Relaxed structures from a DFT study of the reaction PH3(g) → PH2* + H* (dissociative adsorption; PH2 goes to the Si atom and H to the Ge atom) at the two atoms of one dimer (bare Si and bare Ge) on clean Si(001)-2×1

They can include metastable forms and reference structures, such as a clean host or a free molecule. Learned potentials proposed many of the starting structures, and made any amorphous part.

A slab (GeH35PSi111), relaxed in r2SCAN+rVV10 with the first 64 atoms held:
148
Lattice="15.3748 0 0 0 15.3748 0 0 0 25" pbc="T T F"
H 1.922 0.789 6
H 5.766 0.789 6
H 9.609 0.789 6
H 13.453 0.789 6
H 1.922 3.055 6
H 5.766 3.055 6
H 9.609 3.055 6
H 13.453 3.055 6
H 1.922 4.633 6
H 5.766 4.633 6
H 9.609 4.633 6
H 13.453 4.633 6
H 1.922 6.899 6
H 5.766 6.899 6
H 9.609 6.899 6
H 13.453 6.899 6
H 1.922 8.476 6
H 5.766 8.476 6
H 9.609 8.476 6
H 13.453 8.476 6
H 1.922 10.742 6
H 5.766 10.742 6
H 9.609 10.742 6
H 13.453 10.742 6
H 1.922 12.32 6
H 5.766 12.32 6
H 9.609 12.32 6
H 13.453 12.32 6
H 1.922 14.586 6
H 5.766 14.586 6
H 9.609 14.586 6
H 13.453 14.586 6
Si 1.922 1.922 6.968
Si 5.766 1.922 6.968
Si 9.609 1.922 6.968
Si 13.453 1.922 6.968
Si 1.922 5.766 6.968
Si 5.766 5.766 6.968
Si 9.609 5.766 6.968
Si 13.453 5.766 6.968
Si 1.922 9.609 6.968
Si 5.766 9.609 6.968
Si 9.609 9.609 6.968
Si 13.453 9.609 6.968
Si 1.922 13.453 6.968
Si 5.766 13.453 6.968
Si 9.609 13.453 6.968
Si 13.453 13.453 6.968
Si 0 1.922 8.327
Si 3.844 1.922 8.327
Si 7.687 1.922 8.327
Si 11.531 1.922 8.327
Si 0 5.766 8.327
Si 3.844 5.766 8.327
Si 7.687 5.766 8.327
Si 11.531 5.766 8.327
Si 0 9.609 8.327
Si 3.844 9.609 8.327
Si 7.687 9.609 8.327
Si 11.531 9.609 8.327
Si 0 13.453 8.327
Si 3.844 13.453 8.327
Si 7.687 13.453 8.327
Si 11.531 13.453 8.327
Si 3.909 0 9.681
Si 7.674 0 9.685
Si 11.592 0 9.685
Si 15.356 0 9.686
Si 3.859 3.843 9.685
Si 7.631 3.845 9.684
Si 11.549 3.842 9.685
Si 15.309 3.843 9.683
Si 3.906 7.687 9.678
Si 7.671 7.687 9.682
Si 11.595 7.687 9.68
Si 15.353 7.687 9.685
Si 3.86 11.531 9.684
Si 7.632 11.53 9.685
Si 11.549 11.533 9.686
Si 15.309 11.532 9.683
Si 1.953 0 10.937
Si 9.639 0 10.949
Si 1.889 3.844 10.942
Si 9.587 3.848 10.95
Si 1.951 7.688 10.934
Si 9.639 7.687 10.936
Si 1.889 11.531 10.941
Si 9.587 11.527 10.95
Si 5.796 0 11.139
Si 13.478 0 11.145
Si 5.738 3.842 11.135
Si 13.424 3.843 11.144
Si 5.791 7.688 11.133
Si 13.477 7.688 11.145
Si 5.738 11.533 11.135
Si 13.424 11.532 11.144
Si 1.922 1.92 12.267
Si 9.607 1.924 12.276
Si 1.918 5.77 12.265
Si 9.611 5.771 12.264
Si 1.918 9.605 12.265
Si 9.611 9.604 12.264
Si 1.921 13.454 12.266
Si 9.607 13.452 12.276
Si 5.767 1.922 12.545
Si 5.767 5.764 12.537
Si 5.767 9.611 12.536
Si 5.767 13.453 12.545
Si 13.446 1.92 12.556
Si 13.436 5.765 12.553
Si 13.437 9.61 12.553
Si 13.446 13.454 12.557
Si 3.742 1.813 13.798
Si 11.419 1.813 13.817
Si 0.105 2.022 13.803
Si 7.786 2.031 13.808
Si 0.099 5.663 13.8
Si 7.808 5.677 13.756
Si 3.742 5.873 13.791
Si 11.41 5.878 13.812
Si 3.742 9.504 13.79
Si 11.41 9.499 13.812
Si 0.099 9.712 13.8
Si 7.808 9.697 13.757
Si 0.106 13.35 13.803
Si 7.786 13.342 13.808
Si 3.741 13.563 13.798
Si 11.418 13.562 13.817
Si 1.003 -0.001 14.537
Si 8.66 -0.001 14.547
Si 2.86 3.844 14.529
Si 10.529 3.848 14.515
Si 0.985 7.687 14.545
Si 2.86 11.533 14.53
Si 10.528 11.528 14.515
Si 8.499 7.687 14.779
Si 0.638 3.844 15.246
Si 8.307 3.867 15.234
Si 0.638 11.529 15.25
Si 8.306 11.507 15.234
Si 3.229 0.001 15.264
Si 10.882 0.001 15.265
Si 3.225 7.689 15.255
Ge 10.923 7.688 15.431
H 5.92 7.692 16.613
P 7.331 7.684 16.746
H 7.548 6.579 17.589
H 7.56 8.774 17.605

A slab (GeH35PSi111), relaxed in r2SCAN+rVV10 with the first 64 atoms held:
148
Lattice="15.3748 0 0 0 15.3748 0 0 0 25" pbc="T T F"
H 1.922 0.789 6
H 5.766 0.789 6
H 9.609 0.789 6
H 13.453 0.789 6
H 1.922 3.055 6
H 5.766 3.055 6
H 9.609 3.055 6
H 13.453 3.055 6
H 1.922 4.633 6
H 5.766 4.633 6
H 9.609 4.633 6
H 13.453 4.633 6
H 1.922 6.899 6
H 5.766 6.899 6
H 9.609 6.899 6
H 13.453 6.899 6
H 1.922 8.476 6
H 5.766 8.476 6
H 9.609 8.476 6
H 13.453 8.476 6
H 1.922 10.742 6
H 5.766 10.742 6
H 9.609 10.742 6
H 13.453 10.742 6
H 1.922 12.32 6
H 5.766 12.32 6
H 9.609 12.32 6
H 13.453 12.32 6
H 1.922 14.586 6
H 5.766 14.586 6
H 9.609 14.586 6
H 13.453 14.586 6
Si 1.922 1.922 6.968
Si 5.766 1.922 6.968
Si 9.609 1.922 6.968
Si 13.453 1.922 6.968
Si 1.922 5.766 6.968
Si 5.766 5.766 6.968
Si 9.609 5.766 6.968
Si 13.453 5.766 6.968
Si 1.922 9.609 6.968
Si 5.766 9.609 6.968
Si 9.609 9.609 6.968
Si 13.453 9.609 6.968
Si 1.922 13.453 6.968
Si 5.766 13.453 6.968
Si 9.609 13.453 6.968
Si 13.453 13.453 6.968
Si 0 1.922 8.327
Si 3.844 1.922 8.327
Si 7.687 1.922 8.327
Si 11.531 1.922 8.327
Si 0 5.766 8.327
Si 3.844 5.766 8.327
Si 7.687 5.766 8.327
Si 11.531 5.766 8.327
Si 0 9.609 8.327
Si 3.844 9.609 8.327
Si 7.687 9.609 8.327
Si 11.531 9.609 8.327
Si 0 13.453 8.327
Si 3.844 13.453 8.327
Si 7.687 13.453 8.327
Si 11.531 13.453 8.327
Si 3.91 -0.001 9.683
Si 7.669 0.002 9.683
Si 11.591 0 9.683
Si 15.358 0 9.686
Si 3.862 3.843 9.684
Si 7.63 3.845 9.686
Si 11.546 3.845 9.687
Si 15.311 3.843 9.681
Si 3.908 7.688 9.682
Si 7.669 7.686 9.683
Si 11.591 7.688 9.684
Si 15.356 7.687 9.686
Si 3.862 11.531 9.684
Si 7.626 11.53 9.682
Si 11.543 11.53 9.687
Si 15.311 11.532 9.678
Si 1.954 -0.001 10.941
Si 9.633 0 10.941
Si 1.892 3.843 10.939
Si 1.953 7.688 10.94
Si 9.633 7.688 10.942
Si 1.89 11.531 10.934
Si 9.576 11.523 10.949
Si 9.582 3.851 10.955
Si 13.48 0.002 11.14
Si 5.739 3.842 11.139
Si 13.426 3.842 11.14
Si 5.794 7.691 11.14
Si 13.479 7.685 11.142
Si 5.739 11.532 11.139
Si 13.427 11.531 11.134
Si 5.796 15.371 11.143
Si 1.926 1.922 12.268
Si 9.614 1.922 12.272
Si 1.924 5.766 12.266
Si 9.617 5.777 12.281
Si 1.922 9.613 12.264
Si 9.613 9.595 12.273
Si 1.923 13.449 12.265
Si 9.607 13.456 12.259
Si 5.773 1.92 12.548
Si 5.768 5.767 12.543
Si 13.452 5.761 12.55
Si 5.776 9.613 12.547
Si 13.448 9.612 12.542
Si 13.449 13.452 12.542
Si 13.453 1.922 12.551
Si 5.78 13.449 12.553
Si 3.745 1.815 13.801
Si 11.429 1.812 13.811
Si 0.109 2.028 13.802
Si 7.798 2.024 13.804
Si 0.108 5.656 13.801
Si 7.789 5.674 13.802
Si 3.743 5.873 13.798
Si 11.435 5.868 13.816
Si 3.742 9.508 13.797
Si 11.413 9.518 13.772
Si 0.102 9.715 13.793
Si 7.797 9.726 13.813
Si 0.102 13.346 13.795
Si 7.808 13.327 13.812
Si 11.403 13.546 13.758
Si 3.743 13.556 13.8
Si 2.865 3.844 14.537
Si 10.538 3.843 14.53
Si 0.992 7.687 14.528
Si 8.66 7.7 14.547
Si 2.858 11.532 14.546
Si 0.993 15.373 14.53
Si 8.681 15.362 14.526
Si 10.673 11.531 14.752
Si 10.906 15.353 15.235
Si 0.64 3.843 15.257
Si 8.314 3.849 15.25
Si 3.216 7.691 15.251
Si 0.62 11.53 15.258
Si 8.312 11.527 15.317
Si 3.216 15.372 15.253
Ge 10.95 7.703 15.379
H 13.15 11.56 16.715
P 11.738 11.555 16.781
H 11.479 10.469 17.637
H 11.47 12.664 17.604

A slab (GeH35PSi111), relaxed in r2SCAN+rVV10 with the first 64 atoms held:
148
Lattice="15.3748 0 0 0 15.3748 0 0 0 25" pbc="T T F"
H 1.922 0.789 6
H 5.766 0.789 6
H 9.609 0.789 6
H 13.453 0.789 6
H 1.922 3.055 6
H 5.766 3.055 6
H 9.609 3.055 6
H 13.453 3.055 6
H 1.922 4.633 6
H 5.766 4.633 6
H 9.609 4.633 6
H 13.453 4.633 6
H 1.922 6.899 6
H 5.766 6.899 6
H 9.609 6.899 6
H 13.453 6.899 6
H 1.922 8.476 6
H 5.766 8.476 6
H 9.609 8.476 6
H 13.453 8.476 6
H 1.922 10.742 6
H 5.766 10.742 6
H 9.609 10.742 6
H 13.453 10.742 6
H 1.922 12.32 6
H 5.766 12.32 6
H 9.609 12.32 6
H 13.453 12.32 6
H 1.922 14.586 6
H 5.766 14.586 6
H 9.609 14.586 6
H 13.453 14.586 6
Si 1.922 1.922 6.968
Si 5.766 1.922 6.968
Si 9.609 1.922 6.968
Si 13.453 1.922 6.968
Si 1.922 5.766 6.968
Si 5.766 5.766 6.968
Si 9.609 5.766 6.968
Si 13.453 5.766 6.968
Si 1.922 9.609 6.968
Si 5.766 9.609 6.968
Si 9.609 9.609 6.968
Si 13.453 9.609 6.968
Si 1.922 13.453 6.968
Si 5.766 13.453 6.968
Si 9.609 13.453 6.968
Si 13.453 13.453 6.968
Si 0 1.922 8.327
Si 3.844 1.922 8.327
Si 7.687 1.922 8.327
Si 11.531 1.922 8.327
Si 0 5.766 8.327
Si 3.844 5.766 8.327
Si 7.687 5.766 8.327
Si 11.531 5.766 8.327
Si 0 9.609 8.327
Si 3.844 9.609 8.327
Si 7.687 9.609 8.327
Si 11.531 9.609 8.327
Si 0 13.453 8.327
Si 3.844 13.453 8.327
Si 7.687 13.453 8.327
Si 11.531 13.453 8.327
Si 3.904 0.001 9.678
Si 7.676 0.002 9.684
Si 11.589 0 9.689
Si 15.35 0 9.688
Si 3.862 3.844 9.687
Si 7.628 3.845 9.684
Si 11.545 3.846 9.688
Si 15.313 3.843 9.681
Si 3.901 7.685 9.676
Si 7.673 7.685 9.682
Si 11.591 7.686 9.687
Si 15.348 7.688 9.688
Si 3.858 11.531 9.684
Si 7.637 11.53 9.68
Si 11.559 11.53 9.682
Si 15.311 11.532 9.681
Si 1.95 0.001 10.935
Si 1.891 3.843 10.942
Si 1.948 7.686 10.935
Si 9.634 7.686 10.949
Si 1.889 11.531 10.942
Si 9.593 11.527 10.94
Si 9.634 0.003 10.957
Si 9.578 3.854 10.952
Si 5.793 0.009 11.128
Si 5.741 3.843 11.143
Si 13.428 3.842 11.14
Si 5.79 7.677 11.124
Si 5.745 11.531 11.126
Si 13.435 11.53 11.145
Si 13.474 7.693 11.154
Si 13.474 15.366 11.154
Si 1.927 1.919 12.267
Si 9.611 1.932 12.278
Si 1.924 5.768 12.266
Si 9.617 5.775 12.289
Si 1.919 9.606 12.265
Si 9.68 9.606 12.261
Si 9.674 13.446 12.263
Si 1.92 13.456 12.266
Si 5.769 5.768 12.548
Si 13.454 5.759 12.549
Si 5.747 9.602 12.517
Si 5.748 13.456 12.523
Si 5.773 1.92 12.552
Si 13.458 1.924 12.55
Si 13.429 9.615 12.564
Si 13.432 13.446 12.566
Si 7.795 9.593 13.724
Si 7.798 13.442 13.73
Si 3.745 1.811 13.8
Si 11.433 1.83 13.81
Si 0.113 2.026 13.804
Si 7.796 2.044 13.813
Si 0.11 5.658 13.803
Si 7.787 5.658 13.818
Si 3.742 5.877 13.799
Si 11.438 5.86 13.819
Si 3.737 9.495 13.796
Si 11.412 9.643 13.831
Si 0.098 9.713 13.796
Si 0.1 13.346 13.799
Si 11.41 13.41 13.831
Si 3.738 13.568 13.798
Si 8.735 0.042 14.533
Si 2.869 3.844 14.533
Si 10.533 3.848 14.538
Si 0.99 7.689 14.537
Si 2.862 11.531 14.522
Si 0.995 15.37 14.538
Si 8.748 7.638 14.553
Si 8.712 11.515 14.752
Si 0.644 11.528 15.244
Si 11.036 11.524 15.246
Si 10.939 15.332 15.174
Si 3.224 0.002 15.269
Si 0.648 3.842 15.256
Si 8.306 3.849 15.277
Si 3.22 7.686 15.266
Ge 11.014 7.733 15.353
P 7.783 11.523 16.852
H 6.378 11.52 16.999
H 8.153 12.623 17.646
H 8.159 10.439 17.666
